Relaxed surfaces of AlCo2B2 (Cmmm)

Miller indices refer to the conventional cell with roughly a = 2.9 Å, b = 11.2 Å, c = 2.7 Å. A slab's termination, or an adsorbate's site, needn't be the most stable one. Unless it was free, the lattice is the bulk crystal's, which may come from another functional.

A (111) slab (8 Al, 16 B and 16 Co atoms), relaxed in RPBE with the first 20 atoms held:
40
Lattice="6.4893 0 0 2.8645 7.1907 0 0 0 20.7585" pbc="T T F"
B 2.156 1.876 8.983
B 6.833 5.471 8.983
Co 3.681 0.389 9.105
Co 1.869 3.985 9.105
Al 4.241 2.925 9.393
Al 8.918 6.521 9.393
Co 6.612 1.866 9.681
Co 4.8 5.461 9.681
B 1.648 0.379 9.802
B 6.325 3.975 9.802
B 7.521 3.338 10.956
B 5.709 6.934 10.956
Co 2.557 1.852 11.078
Co 7.234 5.447 11.078
Al 4.929 0.792 11.366
Al 3.116 4.388 11.366
Co 5.488 3.328 11.654
Co 3.676 6.924 11.654
B 7.013 1.842 11.775
B 5.2 5.437 11.775
B 3.429 0.359 7
B 1.616 3.954 7
Al 5.451 1.308 7.335
Co 3.029 2.353 7.305
Al 3.638 4.903 7.335
Co 7.706 5.948 7.305
B 1.001 2.421 7.564
B 5.678 6.016 7.564
Co 1.37 0.345 7.794
Co 6.047 3.94 7.794
Co 7.799 3.373 12.965
Co 5.986 6.968 12.965
B 1.679 1.297 13.195
B 6.356 4.892 13.195
Al 3.719 2.41 13.423
Al 8.396 6.005 13.423
Co 6.14 1.365 13.453
Co 4.328 4.96 13.453
B 5.741 3.359 13.758
B 3.928 6.954 13.758

A (111) slab with H added as an adsorbate (8 Al, 16 B, 16 Co and 1 H atoms), relaxed in RPBE with the first 20 atoms held:
41
Lattice="6.4893 0 0 2.8645 7.1907 0 0 0 20.7585" pbc="T T F"
B 3.429 0.359 5.751
B 1.617 3.954 5.751
Al 5.451 1.307 6.087
Co 3.029 2.352 6.055
Al 3.638 4.902 6.087
Co 7.706 5.948 6.055
B 1 2.421 6.315
B 5.677 6.016 6.315
Co 1.371 0.345 6.544
Co 6.048 3.941 6.544
B 2.156 1.876 7.733
B 6.833 5.471 7.733
Co 3.681 0.389 7.855
Co 1.869 3.985 7.855
Al 4.241 2.925 8.143
Al 8.918 6.521 8.143
Co 6.612 1.866 8.431
Co 4.8 5.461 8.431
B 1.648 0.379 8.552
B 6.325 3.975 8.552
B 7.532 3.348 9.7
B 5.723 6.944 9.683
Co 2.472 1.826 9.843
Co 7.164 5.408 9.828
Al 4.885 0.864 10.105
Al 3.067 4.434 10.13
Co 5.499 3.381 10.353
Co 3.705 6.92 10.406
B 6.994 1.848 10.527
B 5.192 5.469 10.547
Co 7.765 3.381 11.722
Co 6.05 7.038 11.653
B 1.655 1.292 11.947
B 6.351 4.925 11.924
Al 8.334 6.049 12.085
Co 6.099 1.377 12.191
Al 3.692 2.433 12.161
Co 4.309 4.915 12.219
B 5.735 3.378 12.485
B 3.917 6.989 12.569
H 4.099 6.134 13.518

A (111) slab with H added as an adsorbate (8 Al, 16 B, 16 Co and 1 H atoms), relaxed in RPBE with the first 20 atoms held:
41
Lattice="6.4893 0 0 2.8645 7.1907 0 0 0 20.7585" pbc="T T F"
B 3.429 0.359 5.751
B 1.617 3.954 5.751
Al 5.451 1.307 6.087
Co 3.029 2.352 6.055
Al 3.638 4.902 6.087
Co 7.706 5.948 6.055
B 1 2.421 6.315
B 5.677 6.016 6.315
Co 1.371 0.345 6.544
Co 6.048 3.941 6.544
B 2.156 1.876 7.733
B 6.833 5.471 7.733
Co 3.681 0.389 7.855
Co 1.869 3.985 7.855
Al 4.241 2.925 8.143
Al 8.918 6.521 8.143
Co 6.612 1.866 8.431
Co 4.8 5.461 8.431
B 1.648 0.379 8.552
B 6.325 3.975 8.552
B 7.528 3.331 9.698
B 5.726 6.936 9.7
Co 2.479 1.799 9.89
Co 7.179 5.401 9.884
Al 4.878 0.839 10.073
Al 3.074 4.413 10.104
Co 5.477 3.335 10.332
Co 3.659 6.922 10.336
B 6.965 1.834 10.529
B 5.191 5.458 10.529
Co 7.759 3.359 11.722
Co 6.024 6.993 11.745
B 1.614 1.284 11.931
B 6.337 4.885 11.919
Al 3.661 2.481 12.135
Al 8.422 5.928 12.142
Co 6.037 1.321 12.204
Co 4.311 4.955 12.186
B 5.71 3.358 12.471
B 3.931 6.941 12.484
H 4.591 0.437 12.68

A (111) slab with H added as an adsorbate (8 Al, 16 B, 16 Co and 1 H atoms), relaxed in RPBE with the first 20 atoms held:
41
Lattice="6.4893 0 0 2.8645 7.1907 0 0 0 20.7585" pbc="T T F"
B 3.429 0.359 5.751
B 1.617 3.954 5.751
Al 5.451 1.307 6.087
Co 3.029 2.352 6.055
Al 3.638 4.902 6.087
Co 7.706 5.948 6.055
B 1 2.421 6.315
B 5.677 6.016 6.315
Co 1.371 0.345 6.544
Co 6.048 3.941 6.544
B 2.156 1.876 7.733
B 6.833 5.471 7.733
Co 3.681 0.389 7.855
Co 1.869 3.985 7.855
Al 4.241 2.925 8.143
Al 8.918 6.521 8.143
Co 6.612 1.866 8.431
Co 4.8 5.461 8.431
B 1.648 0.379 8.552
B 6.325 3.975 8.552
B 7.535 3.335 9.7
B 5.716 6.941 9.697
Co 2.478 1.806 9.911
Co 7.154 5.398 9.866
Al 4.878 0.819 10.1
Al 3.055 4.431 10.123
Co 5.485 3.332 10.333
Co 3.651 6.924 10.312
B 7.007 1.853 10.542
B 5.171 5.451 10.516
Co 5.948 7.004 11.711
Co 7.758 3.437 11.764
B 6.317 4.929 11.957
B 1.654 1.349 12.072
Co 6.053 1.349 12.144
Al 3.749 2.415 12.106
Co 4.291 4.987 12.17
Al 8.357 6.038 12.166
B 5.691 3.392 12.483
B 3.885 6.976 12.477
H 1.867 2.409 12.967

A (111) slab with N added as an adsorbate (8 Al, 16 B, 16 Co and 1 N atoms), relaxed in RPBE with the first 20 atoms held:
41
Lattice="6.4893 0 0 2.8645 7.1907 0 0 0 20.7585" pbc="T T F"
B 3.429 0.359 5.751
B 1.617 3.954 5.751
Al 5.451 1.307 6.087
Co 3.029 2.352 6.055
Al 3.638 4.902 6.087
Co 7.706 5.948 6.055
B 1 2.421 6.315
B 5.677 6.016 6.315
Co 1.371 0.345 6.544
Co 6.048 3.941 6.544
B 2.156 1.876 7.733
B 6.833 5.471 7.733
Co 3.681 0.389 7.855
Co 1.869 3.985 7.855
Al 4.241 2.925 8.143
Al 8.918 6.521 8.143
Co 6.612 1.866 8.431
Co 4.8 5.461 8.431
B 1.648 0.379 8.552
B 6.325 3.975 8.552
B 7.548 3.323 9.68
B 5.726 6.93 9.691
Co 7.153 5.385 9.848
Co 2.535 1.802 9.88
Al 4.887 0.825 10.137
Al 3.081 4.429 10.113
Co 3.666 6.983 10.319
Co 5.515 3.329 10.356
B 5.171 5.431 10.511
B 7.01 1.86 10.558
Co 1.367 3.428 11.668
Co 5.945 6.974 11.694
B 6.339 4.888 11.911
B 1.663 1.328 11.964
Al 8.367 5.987 12.147
Co 6.134 1.205 12.224
Co 4.268 5.008 12.16
Al 3.604 2.399 12.268
B 3.939 6.951 12.46
B 5.791 3.495 12.703
N 5.157 2.449 13.364

A (111) slab (8 Al, 16 B and 16 Co atoms), relaxed in RPBE with the first 20 atoms held:
40
Lattice="6.4893 0 0 2.8645 7.1907 0 0 0 20.7585" pbc="T T F"
B 3.429 0.359 5.751
B 1.617 3.954 5.751
Al 5.451 1.307 6.087
Co 3.029 2.352 6.055
Al 3.638 4.902 6.087
Co 7.706 5.948 6.055
B 1 2.421 6.315
B 5.677 6.016 6.315
Co 1.371 0.345 6.544
Co 6.048 3.941 6.544
B 2.156 1.876 7.733
B 6.833 5.471 7.733
Co 3.681 0.389 7.855
Co 1.869 3.985 7.855
Al 4.241 2.925 8.143
Al 8.918 6.521 8.143
Co 6.612 1.866 8.431
Co 4.8 5.461 8.431
B 1.648 0.379 8.552
B 6.325 3.975 8.552
B 7.532 3.342 9.697
B 5.72 6.937 9.697
Co 2.484 1.808 9.866
Co 7.161 5.403 9.866
Al 4.873 0.833 10.131
Al 3.061 4.428 10.131
Co 5.482 3.34 10.332
Co 3.669 6.936 10.332
B 6.985 1.851 10.52
B 5.173 5.446 10.52
Co 7.766 3.385 11.717
Co 5.953 6.98 11.717
B 1.65 1.31 11.94
B 6.327 4.905 11.94
Co 6.111 1.377 12.188
Al 3.688 2.437 12.168
Co 4.299 4.972 12.188
Al 8.364 6.032 12.167
B 5.714 3.369 12.483
B 3.901 6.965 12.483
